Relaxed crystal structures

Ba2In7Ge (P4mm), relaxed in r2SCAN:
{"group": "P4mm", "cell": {"a": 5.039, "c": 11.629}, "sites": [["Ba", "1a", 0, 0, 0], ["Ba", "1b", 0.5, 0.5, 0.4938], ["In", "2c", 0.5, 0, 0.2574], ["In", "2c", 0.5, 0, 0.7447], ["Ge", "1a", 0, 0, 0.3772], ["In", "1a", 0, 0, 0.6087], ["In", "1b", 0.5, 0.5, 0.125], ["In", "1b", 0.5, 0.5, 0.8807]]}

SrIn3Ga (I4mm), relaxed in r2SCAN:
{"group": "I4mm", "cell": {"a": 4.798, "c": 11.68}, "sites": [["Sr", "2a", 0, 0, 0], ["Ga", "2a", 0, 0, 0.3859], ["In", "2a", 0, 0, 0.6116], ["In", "4b", 0, 0.5, 0.2588]]}
